Relaxed structures: Zr8Ga4CN3

One point defect at a time was put into Zr8Ga4CN3: N vacancy (site 1 of 2); N vacancy (site 2 of 2). The perfect cell has 48 atoms. Its lattice was held, and the atoms relaxed.

Zr8Ga4CN3 (P-3m1), relaxed in r2SCAN+rVV10:
{"group": "P-3m1", "cell": {"a": 3.279, "c": 27.841}, "sites": [["C", "1a", 0, 0, 0], ["Ga", "2d", "1/3", "2/3", 0.3758], ["Ga", "2d", "1/3", "2/3", 0.8731], ["N", "1b", 0, 0, 0.5], ["N", "2c", 0, 0, 0.2514], ["Zr", "2d", "1/3", "2/3", 0.0458], ["Zr", "2d", "1/3", "2/3", 0.2067], ["Zr", "2d", "1/3", "2/3", 0.5452], ["Zr", "2d", "1/3", "2/3", 0.7032]]}

A neutral N vacancy (site 1 of 2) in Zr8Ga4CN3 (P-3m1), 48-atom cell, relaxed in r2SCAN:
{"group": "P-31m", "cell": {"a": 5.694, "c": 27.914}, "sites": [["C", "1a", 0, 0, 0], ["C", "2c", "1/3", "2/3", 0], ["Ga", "6k", 0, 0.326, 0.6246], ["Ga", "6k", 0, 0.3342, 0.1267], ["N", "2d", "1/3", "2/3", 0.5], ["N", "2e", 0, 0, 0.2513], ["N", "4h", "1/3", "2/3", 0.251], ["Zr", "6k", 0, 0.3331, 0.7935], ["Zr", "6k", 0, 0.3332, 0.9543], ["Zr", "6k", 0, 0.3341, 0.2962], ["Zr", "6k", 0, 0.3488, 0.4547]]}

A neutral N vacancy (site 1 of 2) in Zr8Ga4CN3 (P-3m1), 48-atom cell, relaxed in PBEsol:
{"group": "P-31m", "cell": {"a": 5.643, "c": 27.79}, "sites": [["C", "1a", 0, 0, 0], ["C", "2c", "1/3", "2/3", 0], ["Ga", "6k", 0, 0.3292, 0.6245], ["Ga", "6k", 0, 0.3335, 0.1267], ["N", "2d", "1/3", "2/3", 0.5], ["N", "2e", 0, 0, 0.2512], ["N", "4h", "1/3", "2/3", 0.2511], ["Zr", "6k", 0, 0.3332, 0.9544], ["Zr", "6k", 0, 0.3334, 0.7932], ["Zr", "6k", 0, 0.3337, 0.2959], ["Zr", "6k", 0, 0.3475, 0.4549]]}

A neutral N vacancy (site 1 of 2) in Zr8Ga4CN3 (P-3m1), 48-atom cell, relaxed in r2SCAN+rVV10:
{"group": "P-31m", "cell": {"a": 5.679, "c": 27.841}, "sites": [["C", "1a", 0, 0, 0], ["C", "2c", "1/3", "2/3", 0], ["Ga", "6k", 0, 0.3265, 0.6246], ["Ga", "6k", 0, 0.3342, 0.1267], ["N", "2d", "1/3", "2/3", 0.5], ["N", "2e", 0, 0, 0.2513], ["N", "4h", "1/3", "2/3", 0.251], ["Zr", "6k", 0, 0.3331, 0.7936], ["Zr", "6k", 0, 0.3332, 0.9542], ["Zr", "6k", 0, 0.3341, 0.2963], ["Zr", "6k", 0, 0.3482, 0.4547]]}

A neutral N vacancy (site 2 of 2) in Zr8Ga4CN3 (P-3m1), 48-atom cell, relaxed in r2SCAN:
{"group": "P31m", "cell": {"a": 5.694, "c": 27.914}, "sites": [["C", "1a", 0, 0, 0.9997], ["C", "2b", "1/3", "2/3", 0.9996], ["Ga", "3c", 0, 0.3316, 0.1266], ["Ga", "3c", 0, 0.3335, 0.6244], ["Ga", "3c", 0, 0.6669, 0.873], ["Ga", "3c", 0, 0.6722, 0.3761], ["N", "1a", 0, 0, 0.5], ["N", "1a", 0, 0, 0.7486], ["N", "2b", "1/3", "2/3", 0.2514], ["N", "2b", "1/3", "2/3", 0.5003], ["N", "2b", "1/3", "2/3", 0.7487], ["Zr", "3c", 0, 0.3332, 0.7931], ["Zr", "3c", 0, 0.3335, 0.954], ["Zr", "3c", 0, 0.3338, 0.4554], ["Zr", "3c", 0, 0.3483, 0.2968], ["Zr", "3c", 0, 0.6527, 0.2065], ["Zr", "3c", 0, 0.6665, 0.0453], ["Zr", "3c", 0, 0.6668, 0.7033], ["Zr", "3c", 0, 0.667, 0.5455]]}

A neutral N vacancy (site 2 of 2) in Zr8Ga4CN3 (P-3m1), 48-atom cell, relaxed in PBEsol:
{"group": "P31m", "cell": {"a": 5.643, "c": 27.79}, "sites": [["C", "1a", 0, 0, 0.9997], ["C", "2b", "1/3", "2/3", 0.9997], ["Ga", "3c", 0, 0.3317, 0.1267], ["Ga", "3c", 0, 0.3333, 0.6244], ["Ga", "3c", 0, 0.667, 0.8731], ["Ga", "3c", 0, 0.6699, 0.376], ["N", "1a", 0, 0, 0.5001], ["N", "1a", 0, 0, 0.7486], ["N", "2b", "1/3", "2/3", 0.2514], ["N", "2b", "1/3", "2/3", 0.5003], ["N", "2b", "1/3", "2/3", 0.7486], ["Zr", "3c", 0, 0.3332, 0.7929], ["Zr", "3c", 0, 0.3335, 0.9542], ["Zr", "3c", 0, 0.3335, 0.4556], ["Zr", "3c", 0, 0.3469, 0.2965], ["Zr", "3c", 0, 0.6537, 0.2067], ["Zr", "3c", 0, 0.6665, 0.0453], ["Zr", "3c", 0, 0.6668, 0.7036], ["Zr", "3c", 0, 0.6669, 0.5451]]}

A neutral N vacancy (site 2 of 2) in Zr8Ga4CN3 (P-3m1), 48-atom cell, relaxed in r2SCAN+rVV10:
{"group": "P31m", "cell": {"a": 5.679, "c": 27.841}, "sites": [["C", "1a", 0, 0, 0.9997], ["C", "2b", "1/3", "2/3", 0.9996], ["Ga", "3c", 0, 0.3314, 0.1266], ["Ga", "3c", 0, 0.3334, 0.6244], ["Ga", "3c", 0, 0.667, 0.873], ["Ga", "3c", 0, 0.6717, 0.3761], ["N", "1a", 0, 0, 0.5], ["N", "1a", 0, 0, 0.7486], ["N", "2b", "1/3", "2/3", 0.2514], ["N", "2b", "1/3", "2/3", 0.5003], ["N", "2b", "1/3", "2/3", 0.7487], ["Zr", "3c", 0, 0.3332, 0.7933], ["Zr", "3c", 0, 0.3335, 0.9538], ["Zr", "3c", 0, 0.3338, 0.4553], ["Zr", "3c", 0, 0.3477, 0.2969], ["Zr", "3c", 0, 0.6532, 0.2065], ["Zr", "3c", 0, 0.6664, 0.0455], ["Zr", "3c", 0, 0.6668, 0.7032], ["Zr", "3c", 0, 0.667, 0.5456]]}
